Relaxed structures from a DFT study of a Si dangling bond (backed by two Si and one O) near the interface of SiO2 on Si0.75Ge0.25(001) strained to Si

They can include metastable forms and reference structures, such as a clean host or a free molecule. Learned potentials proposed many of the starting structures, and made any amorphous part.

A reaction's end (Ge20H7O70Si113, net moment 1 μB), relaxed in r2SCAN:
210
Lattice="10.8886 0 0 0 10.8886 0 0.5327 0.1803 30.2467" pbc="T T T"
O 2.833 8.214 0.125
O 8.357 2.722 0.217
Si 4.427 4.147 0.637
Si 1.686 7.127 0.617
Si 3.955 9.322 0.632
Si 7.289 1.573 0.767
Si 7.454 7.403 0.778
Si 9.142 9.103 0.759
Si 1.146 1.191 0.896
Si 9.434 3.781 0.889
Si 2.816 5.417 1.846
Si 2.859 0.04 1.978
Si 5.69 2.766 2.022
Si 8.327 5.543 1.963
Si 0.095 8.21 1.966
Si 5.575 8.213 1.952
Si 8.292 10.845 2.106
Si 10.845 2.591 2.3
Si 4.22 1.428 3.327
Si 1.508 4.058 3.324
Si 4.197 6.789 3.265
Si 1.465 9.559 3.346
Si 7.001 4.154 3.38
Si 9.702 6.818 3.38
Si 6.849 9.55 3.417
Si 9.535 1.25 3.609
Si 2.862 8.175 4.649
Si 2.878 2.764 4.713
Ge 5.529 5.447 4.733
Si 8.296 8.189 4.699
Si 8.257 2.77 4.808
Ge 0.129 5.404 4.754
Ge 5.499 10.912 4.787
Ge 0.119 10.81 4.86
Ge 1.526 6.835 6.127
Ge 6.944 6.843 6.14
Si 4.143 9.499 6.138
Ge 1.519 1.399 6.154
Ge 6.898 1.412 6.201
Si 4.187 4.083 6.159
Si 9.647 4.058 6.182
Si 9.598 9.464 6.199
Si 2.861 5.447 7.534
Si 8.293 5.427 7.519
Si 10.989 8.143 7.532
Si 5.533 8.191 7.516
Si 2.835 10.867 7.529
Si 8.281 10.881 7.542
Si 11.002 2.725 7.551
Si 5.521 2.759 7.563
Si 4.164 1.378 8.877
Si 9.626 1.368 8.91
Si 1.504 4.068 8.886
Si 6.94 4.081 8.897
Si 4.195 6.832 8.901
Si 9.636 6.787 8.883
Si 1.466 9.508 8.882
Si 6.905 9.529 8.889
Si 8.281 8.159 10.218
Si 2.862 2.736 10.272
Si 8.289 2.743 10.287
Ge 5.559 5.436 10.286
Ge 10.991 5.397 10.268
Si 2.84 8.197 10.269
Ge 5.512 10.904 10.265
Ge 10.981 10.854 10.29
Si 9.583 9.468 11.644
Ge 1.516 1.367 11.68
Ge 6.881 1.411 11.699
Si 4.206 4.064 11.691
Si 9.644 4.058 11.703
Ge 1.504 6.788 11.668
Ge 6.963 6.828 11.697
Si 4.153 9.563 11.681
Si 10.927 8.099 13.002
Si 5.543 8.233 12.997
Si 8.212 10.819 12.985
Si 11.023 2.714 13.05
Si 2.9 5.428 13.066
Si 8.323 5.426 13.094
Si 2.846 10.9 13.132
Si 5.524 2.777 13.157
Si 9.591 1.284 14.253
Si 1.409 9.425 14.314
Si 1.543 4.054 14.406
Si 4.255 6.884 14.372
Si 6.867 9.524 14.429
Si 6.965 4.13 14.501
Si 9.639 6.796 14.493
Si 4.173 1.416 14.558
Si 10.887 10.747 15.584
Si 8.36 2.648 15.704
Si 2.795 8.157 15.704
Ge 11.081 5.41 15.816
Ge 5.76 5.736 15.84
Si 8.268 8.218 15.799
Si 3.016 2.973 15.94
Ge 5.568 10.915 15.907
O 1.067 0.885 16.292
Si 10.067 3.616 16.979
Si 4.198 4.601 17.081
Si 1.805 6.572 17.124
Si 3.951 9.607 17.102
Si 9.41 9.756 17.096
Si 7.287 1.159 17.157
Si 0.802 2.005 17.433
O 2.31 2.622 17.443
Ge 6.94 7.175 17.493
O 3.018 5.603 17.656
O 8.36 10.903 17.656
H 3.024 10.527 17.819
H 9.647 3.978 18.345
O 5.008 3.975 18.351
O 1.099 7.216 18.445
O 9.985 8.97 18.423
O 6.793 2.005 18.467
Si 5.354 8.565 18.606
O 11.196 1.208 18.755
Si 6.313 3.411 19.108
O 7.544 4.475 19.146
O 9.588 6.422 19.206
Si 10.627 7.678 19.173
Si 8.005 6.028 19.38
O 5.957 9.859 19.45
O 4.793 7.534 19.768
Si 10.922 1.253 20.34
O 5.84 3.14 20.617
O 9.335 1.202 20.718
O 11.039 8.152 20.668
O 0.675 2.627 20.87
Si 5.652 10.428 20.939
O 4.653 0.806 20.986
O 7.743 6.315 20.977
O 0.704 10.799 20.971
O 3.256 2.981 21.262
Si 4.586 7.692 21.37
Si 4.717 2.353 21.462
O 1.596 4.999 21.598
Si 10.938 9.46 21.612
O 7.043 10.923 21.575
O 3.053 7.301 21.709
Si 8.599 0.281 21.841
Si 1.772 3.377 21.774
O 4.946 9.224 21.775
O 9.36 9.74 21.879
O 5.534 6.706 22.225
Si 7.021 6.112 22.416
Si 2.338 6.102 22.519
O 6.972 4.556 22.89
O 5.224 2.503 22.998
O 0.801 9.189 23.01
O 8.745 1.003 23.275
O 1.477 2.883 23.284
O 3.486 5.268 23.307
O 1.358 6.712 23.645
O 7.734 6.947 23.613
Si 6.196 3.489 23.84
H 1.907 3.324 24.023
Si 0.687 8.081 24.174
O 10.041 7.766 24.486
Si 8.112 1.225 24.735
O 7.205 2.568 24.707
Si 3.918 5.156 24.846
O 5.297 4.329 24.898
Si 8.616 7.216 24.939
O 7.234 10.803 25.159
O 2.69 4.323 25.521
O 4.095 6.607 25.519
O 1.384 8.623 25.512
O 9.352 1.453 25.754
O 8.797 5.816 25.758
O 7.977 8.35 25.914
O 5.466 8.858 25.95
H 2.844 10.606 26.102
Si 6.923 9.558 26.157
O 0.798 2.7 26.401
Si 4.577 7.679 26.634
Si 2.166 9.436 26.669
Si 2.077 3.59 26.816
Si 10.192 2.236 26.88
O 9.394 3.609 27.24
Si 9.027 5.192 27.232
O 3.275 8.396 27.279
O 3.249 2.653 27.421
O 5.445 4.161 27.621
O 5.439 6.843 27.736
O 6.973 10.172 27.662
O 1.117 9.947 27.798
O 1.703 4.724 27.906
O 5.455 1.457 27.969
O 10.251 6.001 27.953
O 10.403 1.196 28.112
Si 4.677 2.845 28.141
O 7.681 5.421 28.083
Si 6.096 5.485 28.325
Si 6.213 0.226 28.734
Si 0.641 5.537 28.82
Si 11.038 10.754 28.811
O 9.916 9.758 29.416
O 1.421 6.752 29.516
O 5.129 10.224 29.54
H 7.684 7.352 29.592
O 7.28 0.938 29.7
O 4.351 3.197 29.737
H 3.026 2.941 29.883
H 1.361 3.36 29.939
O 11.038 4.42 29.917
O 5.793 5.37 29.916
O 2.037 2.62 29.971
O 0.988 0.311 30.128

A reaction's end (Ge20H7O70Si113, net moment 1 μB), relaxed in r2SCAN:
210
Lattice="10.8886 0 0 0 10.8886 0 0.5327 0.1803 30.2467" pbc="T T T"
O 2.832 8.214 0.125
O 8.357 2.721 0.217
Si 4.427 4.147 0.637
Si 1.686 7.127 0.617
Si 3.955 9.322 0.632
Si 7.288 1.572 0.767
Si 7.454 7.402 0.779
Si 9.142 9.102 0.759
Si 1.146 1.19 0.896
Si 9.434 3.78 0.89
Si 2.816 5.417 1.846
Si 2.859 0.039 1.978
Si 5.689 2.765 2.022
Si 8.327 5.542 1.963
Si 0.094 8.209 1.967
Si 5.575 8.213 1.952
Si 8.291 10.844 2.106
Si 10.845 2.59 2.3
Si 4.22 1.428 3.328
Si 1.508 4.057 3.324
Si 4.197 6.788 3.265
Si 1.465 9.558 3.346
Si 7.001 4.153 3.38
Si 9.702 6.817 3.38
Si 6.849 9.55 3.417
Si 9.535 1.25 3.609
Si 2.862 8.174 4.649
Si 2.878 2.764 4.713
Ge 5.528 5.446 4.733
Si 8.296 8.189 4.7
Si 8.257 2.769 4.808
Ge 0.129 5.404 4.754
Ge 5.499 10.911 4.787
Ge 0.118 10.81 4.861
Ge 1.526 6.834 6.127
Ge 6.944 6.842 6.14
Si 4.143 9.499 6.138
Ge 1.519 1.398 6.154
Ge 6.898 1.412 6.201
Si 4.187 4.083 6.159
Si 9.647 4.058 6.182
Si 9.598 9.464 6.199
Si 2.86 5.446 7.534
Si 8.293 5.427 7.519
Si 10.989 8.142 7.532
Si 5.533 8.191 7.516
Si 2.835 10.867 7.53
Si 8.281 10.881 7.542
Si 11.002 2.724 7.551
Si 5.521 2.759 7.563
Si 4.164 1.378 8.877
Si 9.626 1.367 8.91
Si 1.503 4.067 8.886
Si 6.94 4.081 8.897
Si 4.195 6.832 8.902
Si 9.636 6.787 8.883
Si 1.466 9.507 8.882
Si 6.905 9.529 8.889
Si 8.281 8.159 10.219
Si 2.862 2.736 10.272
Si 8.289 2.742 10.287
Ge 5.559 5.436 10.286
Ge 10.991 5.396 10.268
Si 2.84 8.197 10.269
Ge 5.512 10.904 10.265
Ge 10.981 10.854 10.29
Si 9.583 9.468 11.645
Ge 1.516 1.367 11.681
Ge 6.881 1.411 11.699
Si 4.206 4.064 11.691
Si 9.644 4.058 11.703
Ge 1.504 6.787 11.668
Ge 6.963 6.828 11.697
Si 4.153 9.563 11.681
Si 10.927 8.099 13.002
Si 5.543 8.233 12.997
Si 8.212 10.819 12.985
Si 11.023 2.714 13.05
Si 2.9 5.428 13.066
Si 8.323 5.426 13.094
Si 2.846 10.9 13.132
Si 5.524 2.777 13.157
Si 9.591 1.284 14.253
Si 1.409 9.425 14.314
Si 1.543 4.054 14.406
Si 4.255 6.883 14.372
Si 6.867 9.524 14.429
Si 6.965 4.129 14.501
Si 9.639 6.796 14.493
Si 4.173 1.416 14.558
Si 10.887 10.747 15.584
Si 8.36 2.648 15.704
Si 2.795 8.157 15.704
Ge 11.081 5.41 15.817
Ge 5.76 5.736 15.841
Si 8.268 8.218 15.799
Si 3.017 2.973 15.94
Ge 5.568 10.915 15.907
O 1.067 0.885 16.291
Si 10.067 3.616 16.979
Si 4.198 4.601 17.082
Si 1.805 6.572 17.125
Si 3.951 9.607 17.102
Si 9.41 9.756 17.096
Si 7.287 1.159 17.157
Si 0.802 2.005 17.432
O 2.31 2.622 17.444
Ge 6.94 7.175 17.494
O 3.018 5.603 17.656
O 8.36 10.903 17.656
H 3.024 10.527 17.819
H 9.647 3.978 18.345
O 5.008 3.975 18.351
O 1.099 7.216 18.446
O 9.985 8.97 18.423
O 6.793 2.005 18.467
Si 5.354 8.566 18.606
O 11.196 1.207 18.754
Si 6.313 3.411 19.109
O 7.544 4.476 19.146
O 9.588 6.423 19.207
Si 10.627 7.679 19.173
Si 8.005 6.028 19.381
O 5.957 9.86 19.449
O 4.794 7.535 19.769
Si 10.923 1.254 20.34
O 5.841 3.14 20.618
O 9.335 1.204 20.718
O 11.039 8.154 20.668
O 0.675 2.629 20.867
Si 5.652 10.43 20.939
O 4.652 0.807 20.985
O 7.743 6.314 20.978
O 0.705 10.801 20.971
O 3.256 2.982 21.262
Si 4.586 7.694 21.37
Si 4.717 2.353 21.461
O 1.597 5.001 21.595
Si 10.938 9.462 21.612
O 7.043 10.925 21.573
O 3.054 7.303 21.709
Si 8.599 0.282 21.841
Si 1.772 3.38 21.772
O 4.948 9.225 21.776
O 9.359 9.742 21.878
O 5.534 6.706 22.225
Si 7.021 6.112 22.417
Si 2.338 6.103 22.518
O 6.971 4.556 22.891
O 5.223 2.503 22.998
O 0.8 9.191 23.011
O 8.744 1.004 23.275
O 1.474 2.886 23.282
O 3.484 5.269 23.307
O 1.357 6.712 23.644
O 7.734 6.947 23.613
Si 6.195 3.488 23.84
H 1.904 3.327 24.021
Si 0.686 8.082 24.174
O 10.041 7.767 24.486
Si 8.112 1.225 24.735
O 7.204 2.568 24.708
Si 3.916 5.156 24.846
O 5.295 4.329 24.898
Si 8.616 7.216 24.939
O 7.234 10.803 25.159
O 2.688 4.323 25.52
O 4.094 6.607 25.519
O 1.384 8.622 25.512
O 9.351 1.454 25.754
O 8.797 5.816 25.758
O 7.977 8.35 25.914
O 5.466 8.857 25.949
H 2.844 10.605 26.102
Si 6.922 9.558 26.157
O 0.797 2.7 26.401
Si 4.577 7.678 26.634
Si 2.166 9.435 26.669
Si 2.076 3.59 26.815
Si 10.192 2.236 26.881
O 9.394 3.609 27.24
Si 9.027 5.192 27.232
O 3.275 8.397 27.279
O 3.249 2.653 27.42
O 5.446 4.161 27.621
O 5.439 6.842 27.736
O 6.972 10.172 27.662
O 1.117 9.947 27.797
O 1.703 4.723 27.906
O 5.455 1.457 27.969
O 10.251 6.001 27.953
O 10.403 1.195 28.112
Si 4.676 2.845 28.141
O 7.681 5.421 28.084
Si 6.096 5.484 28.325
Si 6.213 0.226 28.734
Si 0.641 5.536 28.82
Si 11.038 10.753 28.811
O 9.916 9.757 29.416
O 1.421 6.752 29.517
O 5.129 10.223 29.54
H 7.685 7.351 29.592
O 7.28 0.937 29.7
O 4.35 3.197 29.736
H 3.025 2.94 29.882
H 1.36 3.359 29.939
O 11.038 4.42 29.917
O 5.793 5.37 29.916
O 2.036 2.619 29.97
O 0.987 0.31 30.128

A reaction's end (Ge20H7O70Si113, net moment 1 μB), relaxed in r2SCAN:
210
Lattice="10.8886 0 0 0 10.8886 0 0.5327 0.1803 30.2467" pbc="T T T"
O 2.849 8.191 0.145
O 8.383 2.694 0.265
Si 1.179 1.128 0.646
Si 4.397 4.136 0.583
Si 1.685 7.105 0.584
Si 3.963 9.308 0.638
Si 9.122 9.062 0.733
Si 7.295 1.551 0.762
Si 9.474 3.791 0.839
Si 7.442 7.349 0.793
H 1.74 2.619 1.628
Si 2.828 5.429 1.849
Si 2.796 0.013 1.937
Si 0.087 8.18 1.947
Si 5.661 2.75 1.989
Si 8.319 5.497 2.001
Si 5.592 8.207 1.974
Si 8.326 10.837 2.091
Si 0.131 2.646 2.177
Si 4.174 1.413 3.275
Si 4.207 6.783 3.275
Si 1.459 9.529 3.332
Si 6.967 4.124 3.379
Si 1.493 4.156 3.376
Si 9.69 6.814 3.387
Si 6.859 9.578 3.419
Si 9.654 1.28 3.502
Si 2.868 2.777 4.699
Ge 5.532 5.439 4.745
Si 2.864 8.176 4.662
Si 8.292 8.204 4.715
Ge 5.486 0.052 4.768
Si 8.32 2.757 4.756
Ge 0.122 5.466 4.815
Ge 0.138 10.817 4.84
Ge 1.523 1.404 6.147
Ge 6.943 6.842 6.14
Si 4.153 9.516 6.133
Ge 6.93 1.418 6.161
Si 4.186 4.08 6.159
Si 9.648 4.067 6.182
Ge 1.538 6.867 6.167
Si 9.61 9.488 6.194
Si 5.551 2.765 7.548
Si 2.866 5.45 7.548
Si 8.295 5.436 7.526
Si 5.54 8.2 7.519
Si 2.845 10.883 7.533
Si 8.285 10.894 7.542
Si 11.008 2.729 7.551
Si 11 8.178 7.553
Si 4.187 1.388 8.871
Si 9.631 1.378 8.915
Si 1.506 4.072 8.894
Si 6.942 4.093 8.906
Si 4.202 6.839 8.91
Si 9.647 6.798 8.886
Si 1.476 9.535 8.9
Si 6.912 9.539 8.891
Si 8.289 8.168 10.223
Si 2.878 2.744 10.271
Si 8.294 2.753 10.294
Ge 5.566 5.448 10.297
Ge 10.998 5.408 10.274
Si 2.847 8.208 10.277
Ge 5.522 10.913 10.27
Ge 10.988 10.875 10.304
Si 9.591 9.479 11.649
Ge 1.528 1.382 11.687
Ge 6.887 1.419 11.704
Si 4.212 4.074 11.697
Si 9.65 4.069 11.709
Ge 1.511 6.797 11.674
Ge 6.971 6.838 11.703
Si 4.162 9.573 11.687
Si 10.933 8.107 13.008
Si 5.55 8.241 13.004
Si 8.218 10.828 12.992
Si 11.032 2.726 13.057
Si 2.905 5.437 13.074
Si 8.329 5.436 13.102
Si 2.853 10.909 13.139
Si 5.531 2.786 13.163
Si 9.598 1.293 14.258
Si 1.414 9.433 14.318
Si 1.548 4.064 14.416
Si 4.261 6.892 14.379
Si 6.874 9.531 14.435
Si 6.97 4.138 14.508
Si 9.645 6.804 14.501
Si 4.179 1.424 14.564
Si 10.891 10.754 15.589
Si 8.366 2.656 15.713
Si 2.797 8.163 15.711
Ge 11.085 5.417 15.826
Ge 5.763 5.743 15.847
Si 8.272 8.222 15.806
Si 3.018 2.977 15.95
Ge 5.573 10.921 15.91
O 1.073 0.893 16.291
Si 10.075 3.619 16.989
Si 4.199 4.607 17.087
Si 1.806 6.58 17.136
Si 3.955 9.613 17.104
Si 9.415 9.76 17.102
Si 7.29 1.163 17.162
Si 0.806 2.002 17.443
O 2.313 2.623 17.451
Ge 6.945 7.176 17.5
O 3.021 5.611 17.659
O 8.364 10.908 17.656
H 3.029 10.536 17.818
O 5.009 3.977 18.351
H 9.664 3.982 18.358
O 9.986 8.971 18.425
O 6.788 2.004 18.468
O 1.096 7.218 18.455
Si 5.358 8.569 18.605
O 11.192 1.193 18.753
Si 6.313 3.412 19.111
O 7.548 4.471 19.126
O 9.582 6.427 19.214
Si 10.623 7.681 19.185
Si 8.002 6.021 19.391
O 5.965 9.863 19.44
O 4.794 7.537 19.762
Si 10.918 1.25 20.343
O 5.843 3.151 20.62
O 9.331 1.208 20.718
O 11.028 8.157 20.678
O 0.679 2.628 20.846
O 4.648 0.817 20.949
Si 5.646 10.44 20.926
O 7.727 6.281 20.984
O 0.695 10.798 20.98
O 3.255 2.987 21.246
Si 4.577 7.704 21.365
Si 4.712 2.356 21.453
O 1.598 5.002 21.567
Si 10.921 9.464 21.627
O 7.033 10.937 21.564
O 3.044 7.308 21.689
Si 8.587 0.293 21.844
Si 1.77 3.383 21.76
O 4.93 9.24 21.757
O 9.341 9.748 21.877
O 5.529 6.729 22.224
Si 7.002 6.108 22.43
Si 2.332 6.103 22.498
O 6.919 4.563 22.928
O 5.213 2.48 22.989
O 0.768 9.188 23.029
O 8.725 1.016 23.275
O 1.465 2.89 23.264
O 3.48 5.279 23.292
O 1.336 6.704 23.61
O 7.742 6.955 23.597
Si 6.152 3.472 23.863
H 1.846 3.354 24.018
Si 0.68 8.062 24.181
O 10.045 7.735 24.527
Si 8.098 1.224 24.743
O 7.174 2.556 24.72
Si 3.86 5.139 24.846
O 5.215 4.272 24.916
Si 8.604 7.195 24.945
O 7.232 10.789 25.156
O 2.581 4.352 25.48
O 4.081 6.581 25.527
O 1.426 8.587 25.496
O 9.343 1.462 25.748
O 8.733 5.775 25.737
O 7.967 8.334 25.913
O 5.457 8.837 25.944
Si 6.912 9.543 26.152
H 2.827 10.587 26.164
O 0.804 2.651 26.445
Si 4.583 7.649 26.638
Si 2.161 9.392 26.689
Si 2.079 3.571 26.812
Si 10.189 2.205 26.904
Si 9.059 5.184 27.213
O 3.351 2.701 27.281
O 9.401 3.592 27.255
O 3.284 8.364 27.3
O 5.569 4.127 27.635
O 5.476 6.816 27.719
O 6.961 10.159 27.656
O 10.342 6.016 27.788
O 1.063 9.853 27.792
O 1.75 4.691 27.927
O 5.447 1.446 28.007
O 10.34 1.106 28.099
Si 4.696 2.861 28.142
O 7.755 5.454 28.132
Si 6.157 5.474 28.333
Si 6.216 0.215 28.735
Si 0.659 5.537 28.765
Si 10.965 10.657 28.792
O 9.819 9.65 29.368
O 1.448 6.756 29.472
O 1.941 2.214 29.552
H 7.671 7.336 29.606
O 5.157 10.196 29.56
O 7.305 0.908 29.699
H 2.618 2.895 29.659
O 4.32 3.249 29.698
O 10.873 4.574 29.857
O 5.809 5.386 29.924
O 0.847 11 30.181

A reaction's end (Ge20H7O70Si113, net moment 1 μB), relaxed in r2SCAN:
210
Lattice="10.8886 0 0 0 10.8886 0 0.5327 0.1803 30.2467" pbc="T T T"
O 0.259 0.041 0.003
O 2.821 8.243 0.125
O 8.339 2.713 0.247
H 1.781 4.436 0.544
Si 1.658 7.152 0.543
Si 4.487 4.099 0.56
Si 3.95 9.347 0.613
Si 1.166 1.208 0.699
Si 9.124 9.071 0.739
Si 7.283 1.553 0.764
Si 9.425 3.817 0.827
Si 7.432 7.368 0.779
Si 2.636 5.211 1.567
Si 2.811 0.049 1.939
Si 5.565 8.21 1.939
Si 5.691 2.746 2.031
Si 8.294 5.52 1.991
Si 0.087 8.194 1.957
Si 8.3 10.829 2.092
Si 10.914 2.622 2.171
Si 4.197 1.406 3.304
Si 1.494 4.053 3.33
Si 4.201 6.807 3.272
Si 1.456 9.561 3.323
Si 6.973 4.143 3.398
Si 9.696 6.8 3.374
Si 6.843 9.553 3.406
Si 9.594 1.285 3.508
Si 2.848 8.182 4.647
Si 2.875 2.758 4.713
Ge 5.506 5.443 4.735
Si 8.29 8.187 4.702
Si 8.289 2.752 4.779
Ge 0.139 5.411 4.758
Ge 0.113 10.831 4.825
Ge 5.492 10.915 4.775
Ge 1.511 1.394 6.146
Ge 1.523 6.84 6.129
Ge 6.936 6.84 6.136
Si 4.143 9.507 6.134
Ge 6.911 1.409 6.176
Si 4.177 4.08 6.162
Si 9.653 4.057 6.17
Si 9.601 9.484 6.181
Si 2.854 5.45 7.541
Si 8.294 5.427 7.515
Si 5.531 8.193 7.517
Si 10.991 8.159 7.528
Si 2.834 10.876 7.532
Si 8.279 10.886 7.54
Si 11.004 2.724 7.551
Si 5.536 2.76 7.552
Si 4.172 1.384 8.874
Si 9.626 1.37 8.912
Si 1.498 4.07 8.892
Si 6.941 4.085 8.899
Si 4.194 6.832 8.906
Si 9.638 6.794 8.877
Si 1.466 9.516 8.886
Si 6.903 9.534 8.89
Si 8.281 8.163 10.219
Si 2.868 2.742 10.272
Si 8.29 2.746 10.291
Ge 5.562 5.441 10.289
Ge 10.989 5.405 10.27
Si 2.84 8.202 10.273
Ge 5.513 10.91 10.268
Ge 10.983 10.861 10.295
Si 9.584 9.473 11.645
Ge 1.519 1.373 11.682
Ge 6.881 1.415 11.702
Si 4.208 4.07 11.694
Si 9.643 4.064 11.705
Ge 1.503 6.793 11.671
Ge 6.965 6.832 11.699
Si 4.154 9.568 11.683
Si 10.927 8.104 13.006
Si 5.544 8.238 13
Si 8.214 10.824 12.989
Si 11.025 2.72 13.053
Si 2.9 5.434 13.069
Si 8.323 5.431 13.099
Si 2.846 10.905 13.136
Si 5.527 2.783 13.161
Si 9.593 1.29 14.259
Si 1.407 9.431 14.318
Si 1.543 4.059 14.41
Si 4.255 6.889 14.375
Si 6.87 9.527 14.432
Si 6.965 4.134 14.507
Si 9.639 6.8 14.499
Si 4.174 1.42 14.56
Si 10.886 10.751 15.592
Si 8.361 2.653 15.713
Si 2.793 8.161 15.707
Ge 11.081 5.413 15.822
Ge 5.758 5.742 15.844
Si 8.267 8.219 15.805
Si 3.015 2.976 15.943
Ge 5.569 10.919 15.906
O 1.066 0.886 16.301
Si 10.071 3.616 16.987
Si 4.196 4.604 17.082
Si 1.802 6.578 17.132
Si 3.951 9.612 17.099
Si 9.41 9.756 17.104
Si 7.285 1.16 17.162
Si 0.806 2.003 17.447
O 2.312 2.624 17.445
Ge 6.939 7.174 17.498
O 3.016 5.607 17.655
O 8.36 10.905 17.656
H 3.025 10.536 17.811
O 5.005 3.972 18.345
H 9.655 3.986 18.352
O 9.984 8.97 18.428
O 6.782 1.999 18.469
O 1.094 7.218 18.452
Si 5.35 8.569 18.603
O 11.204 1.209 18.77
Si 6.308 3.41 19.109
O 7.545 4.467 19.119
O 9.582 6.425 19.209
Si 10.623 7.681 19.187
Si 8.003 6.017 19.382
O 5.959 9.86 19.44
O 4.777 7.539 19.756
Si 10.928 1.25 20.359
O 5.837 3.156 20.619
O 9.339 1.198 20.725
O 11.033 8.154 20.679
O 0.684 2.622 20.886
Si 5.65 10.433 20.931
O 4.659 0.816 20.961
O 7.727 6.278 20.974
O 0.707 10.792 20.984
O 3.258 2.984 21.278
Si 4.571 7.697 21.361
Si 4.72 2.355 21.466
O 1.588 4.998 21.619
Si 10.937 9.458 21.635
O 7.044 10.915 21.565
O 3.041 7.298 21.697
Si 1.775 3.378 21.8
O 4.93 9.231 21.757
Si 8.596 0.281 21.851
O 9.358 9.741 21.893
O 5.524 6.713 22.206
Si 7.002 6.106 22.419
Si 2.341 6.104 22.532
O 6.933 4.564 22.928
O 5.24 2.474 22.995
O 0.797 9.186 23.032
O 8.729 1.01 23.278
O 1.481 2.878 23.305
O 3.495 5.272 23.308
O 7.731 6.972 23.578
O 1.382 6.723 23.667
Si 6.175 3.471 23.869
H 1.853 3.349 24.059
Si 0.69 8.079 24.204
O 10.046 7.735 24.486
O 7.2 2.561 24.729
Si 8.123 1.227 24.753
O 5.234 4.269 24.92
Si 3.883 5.143 24.86
Si 8.609 7.193 24.916
O 7.259 10.795 25.183
O 2.608 4.373 25.518
O 4.117 6.593 25.522
O 1.368 8.632 25.546
O 9.384 1.464 25.741
O 8.742 5.764 25.688
O 7.983 8.324 25.903
O 5.476 8.85 25.962
Si 6.941 9.537 26.163
H 2.842 10.594 26.163
O 0.836 2.67 26.474
Si 4.597 7.658 26.643
Si 2.167 9.417 26.717
Si 10.213 2.22 26.902
Si 2.109 3.592 26.853
O 9.405 3.599 27.228
Si 9.081 5.194 27.169
O 3.384 2.717 27.307
O 3.289 8.366 27.292
O 5.615 4.133 27.605
O 10.374 6.024 27.713
O 5.479 6.82 27.732
O 7.007 10.124 27.679
O 5.511 1.424 27.892
O 1.133 9.918 27.868
O 1.769 4.706 27.97
O 10.354 1.135 28.11
Si 4.775 2.841 28.099
O 7.788 5.491 28.093
Si 6.194 5.48 28.312
Si 6.229 0.214 28.706
Si 0.646 5.565 28.756
Si 10.988 10.707 28.834
O 1.385 6.833 29.438
O 9.853 9.672 29.382
O 5.135 10.228 29.525
O 2.069 2.264 29.627
H 7.684 7.347 29.588
O 7.274 0.927 29.7
H 2.841 2.843 29.717
O 4.496 3.15 29.689
O 10.785 4.627 29.827
O 5.878 5.365 29.908
